Relaxed structures: Fm-3m NaCl(100) on R-3m Sr3P2O8(0001)

5 cells of NaCl(100) on 3 of Sr3P2O8(0001), with [001] along [1-210]; the film is strained by +0.4% and −3.4% in the plane and +0.9% along its normal. The learned potential PET-MAD placed the film on the substrate, for up to three pairs of terminations. DFT then relaxed up to 6 Å on each side of the interface, with the rest of the substrate held and the rest of the film rigid, and the same atoms of each slab alone.

The interface (35 Cl, 35 Na, 72 O, 18 P and 27 Sr atoms), relaxed in r2SCAN+rVV10:
187
Lattice="5.3633 0 0 -2.6816 13.9342 0 0 0 51.2" pbc="T T F"
Sr 0.001 -0.001 6.835
Sr 2.683 4.644 6.835
Sr 0.001 9.288 6.835
O 2.671 0.104 7.198
O 1.434 2.282 7.207
O 3.938 2.265 7.209
O -0.011 4.748 7.198
O -1.247 6.926 7.207
O 1.256 6.91 7.209
O 2.671 9.393 7.198
O -1.426 11.555 7.209
O 1.434 11.571 7.207
P 2.681 1.547 7.741
P -0.001 6.192 7.741
P 2.681 10.836 7.741
Sr 0.002 3.102 9.148
O 2.68 4.639 9.143
Sr 2.684 7.747 9.148
O -0.002 9.284 9.143
Sr 0.002 12.392 9.148
O 2.68 13.928 9.143
O 2.679 1.536 9.283
O -0.003 6.18 9.283
O 2.679 10.825 9.283
P 5.363 -0.001 10.676
P 2.681 4.644 10.676
P -0.001 9.289 10.676
O 0.002 1.458 11.182
O 1.417 3.918 11.187
O 3.942 3.913 11.187
O 2.683 6.102 11.182
O -1.264 8.563 11.187
O 1.26 8.558 11.187
O 0.002 10.747 11.182
O -1.422 13.203 11.187
O 1.417 13.208 11.187
Sr 2.682 1.548 11.709
Sr 0 6.193 11.709
Sr 2.682 10.838 11.709
Sr 0 3.096 13.262
Sr 2.682 7.741 13.262
Sr 0 12.386 13.262
O 1.258 0.726 13.802
O 4.105 0.726 13.802
O 2.682 3.192 13.802
O 1.424 5.371 13.802
O 3.94 5.371 13.802
O 0 7.837 13.802
O -1.258 10.016 13.802
O 1.258 10.016 13.802
O 2.682 12.482 13.802
P 0 0 14.328
P 2.682 4.645 14.328
P 0 9.289 14.328
O 0 3.096 15.696
O 2.682 7.741 15.696
O 0 12.386 15.696
Sr 2.682 1.548 15.776
Sr 0 6.193 15.776
Sr 2.682 10.838 15.776
O 0 0 15.857
O 2.682 4.645 15.857
O 0 9.289 15.857
P 0 3.096 17.225
P 2.682 7.741 17.225
P 0 12.386 17.225
O 1.258 2.37 17.751
O 4.105 2.37 17.751
O 0 4.549 17.751
O 1.424 7.015 17.751
O 3.939 7.015 17.751
O 2.682 9.194 17.751
O -1.258 11.66 17.751
O 1.258 11.66 17.751
O 0 13.838 17.751
Sr 0 0 18.29
Sr 2.682 4.645 18.29
Sr 0 9.289 18.29
Sr 2.682 1.548 19.843
Sr 0 6.193 19.843
Sr 2.682 10.838 19.843
O 1.447 8.477 20.317
O 1.228 13.11 20.315
O 0.034 1.642 20.39
O 1.274 3.838 20.351
O 4.117 3.823 20.397
O 2.688 6.285 20.388
O -1.393 8.463 20.424
O -0.035 10.923 20.4
O -1.296 13.108 20.355
P 0.025 3.102 20.901
P 2.685 7.746 20.889
P -0.025 12.395 20.869
O 2.932 1.637 22.256
O -0.086 6.174 22.322
O 2.471 10.93 22.282
O 0.089 3.125 22.43
Sr 2.649 4.635 22.387
O 2.581 7.769 22.419
Sr 0.179 9.243 22.405
O -0.004 12.47 22.397
Sr 2.575 13.863 22.358
P 2.725 1.544 23.77
P 2.697 10.882 23.806
P -0.063 6.164 23.863
O 1.42 0.826 24.112
O -1.364 10.139 24.143
O 3.9 0.782 24.429
O 2.702 2.966 24.39
O 1.07 5.256 24.371
O 3.949 5.633 24.416
O 0.115 7.601 24.4
O 2.764 12.303 24.388
O 1.512 10.136 24.479
Sr 0 12.416 24.74
Sr 0.056 2.853 24.794
Sr 2.794 7.929 24.77
Na 2.524 4.64 25.911
Cl 1.195 0.965 27.351
Cl 1.786 6.812 27.422
Cl -1.405 9.471 27.413
Na 1.243 9.587 27.366
Na 3.858 1.131 27.524
Cl 4.468 3.851 27.466
Cl 1.019 12.272 27.559
Na -0.845 6.582 27.657
Na -1.705 12.236 27.739
Na 1.314 1.206 30.222
Cl 1.342 9.477 30.235
Cl 3.997 1.085 30.285
Na 4.121 3.878 30.279
Na 1.505 6.646 30.325
Cl -1.185 6.699 30.32
Na -1.34 9.46 30.302
Cl 1.444 3.927 30.364
Cl -1.427 12.258 30.373
Na 1.249 12.263 30.392
Cl 1.372 1.116 33.12
Na 4.054 1.116 33.12
Na 1.372 3.903 33.12
Cl 4.054 3.903 33.12
Cl 1.372 6.69 33.12
Na 4.054 6.69 33.12
Cl -1.309 9.477 33.12
Na 1.372 9.477 33.12
Na -1.309 12.264 33.12
Cl 1.372 12.264 33.12
Na 1.372 1.116 35.92
Cl 4.054 1.116 35.92
Cl 1.372 3.903 35.92
Na 4.054 3.903 35.92
Na 1.372 6.69 35.92
Cl 4.054 6.69 35.92
Na -1.309 9.477 35.92
Cl 1.372 9.477 35.92
Cl -1.309 12.264 35.92
Na 1.372 12.264 35.92
Cl 1.372 1.116 38.719
Na 4.054 1.116 38.719
Na 1.372 3.903 38.719
Cl 4.054 3.903 38.719
Cl 1.372 6.69 38.719
Na 4.054 6.69 38.719
Cl -1.309 9.477 38.719
Na 1.372 9.477 38.719
Na -1.309 12.264 38.719
Cl 1.372 12.264 38.719
Na 1.383 1.123 41.536
Cl 4.06 1.117 41.503
Cl 1.378 3.904 41.503
Na 4.064 3.91 41.536
Na 1.383 6.697 41.536
Cl 4.06 6.69 41.503
Na -1.299 9.484 41.536
Cl 1.378 9.477 41.503
Cl -1.303 12.264 41.503
Na 1.383 12.271 41.536
Na 4.058 1.119 44.259
Na 1.377 3.906 44.259
Na 4.058 6.693 44.259
Na 1.377 9.479 44.259
Na -1.305 12.266 44.259
Cl 1.377 1.117 44.369
Cl 4.059 3.904 44.369
Cl 1.377 6.691 44.369
Cl -1.305 9.477 44.369
Cl 1.377 12.264 44.369

The strained slab of Fm-3m NaCl(100) alone (35 Cl and 35 Na atoms), relaxed in r2SCAN+rVV10:
70
Lattice="5.3633 0 0 -2.6816 13.9342 0 0 0 30.24" pbc="T T F"
Cl 1.378 1.121 6.676
Cl 4.06 3.909 6.673
Cl 1.377 6.696 6.679
Cl -1.304 9.484 6.677
Cl 1.379 12.27 6.679
Na 4.059 1.125 6.787
Na 1.377 3.909 6.786
Na 4.061 6.7 6.792
Na 1.376 9.484 6.79
Na -1.305 12.273 6.788
Na 1.376 1.119 9.496
Cl 4.057 1.121 9.534
Cl 1.375 3.907 9.533
Na 4.057 3.907 9.492
Na 1.375 6.693 9.495
Cl 4.056 6.693 9.536
Na -1.307 9.483 9.498
Cl 1.374 9.48 9.536
Cl -1.307 12.266 9.537
Na 1.375 12.269 9.495
Cl 1.372 1.12 12.319
Na 4.053 1.12 12.319
Na 1.372 3.907 12.319
Cl 4.053 3.907 12.319
Cl 1.372 6.693 12.319
Na 4.053 6.693 12.319
Cl -1.31 9.48 12.319
Na 1.372 9.48 12.319
Na -1.31 12.267 12.319
Cl 1.372 12.267 12.319
Na 1.372 1.12 15.118
Cl 4.053 1.12 15.118
Cl 1.372 3.907 15.118
Na 4.053 3.907 15.118
Na 1.372 6.693 15.118
Cl 4.053 6.693 15.118
Na -1.31 9.48 15.118
Cl 1.372 9.48 15.118
Cl -1.31 12.267 15.118
Na 1.372 12.267 15.118
Cl 1.372 1.12 17.917
Na 4.053 1.12 17.917
Na 1.372 3.907 17.917
Cl 4.053 3.907 17.917
Cl 1.372 6.693 17.917
Na 4.053 6.693 17.917
Cl -1.31 9.48 17.917
Na 1.372 9.48 17.917
Na -1.31 12.267 17.917
Cl 1.372 12.267 17.917
Na 1.382 1.127 20.734
Cl 4.059 1.12 20.702
Cl 1.378 3.907 20.702
Na 4.064 3.914 20.734
Na 1.382 6.7 20.734
Cl 4.059 6.694 20.702
Na -1.299 9.487 20.734
Cl 1.378 9.481 20.702
Cl -1.304 12.268 20.702
Na 1.382 12.274 20.734
Na 4.058 1.122 23.457
Na 1.376 3.909 23.457
Na 4.058 6.696 23.457
Na 1.376 9.483 23.457
Na -1.305 12.27 23.457
Cl 1.376 1.12 23.567
Cl 4.058 3.907 23.567
Cl 1.376 6.694 23.567
Cl -1.305 9.481 23.567
Cl 1.376 12.268 23.567
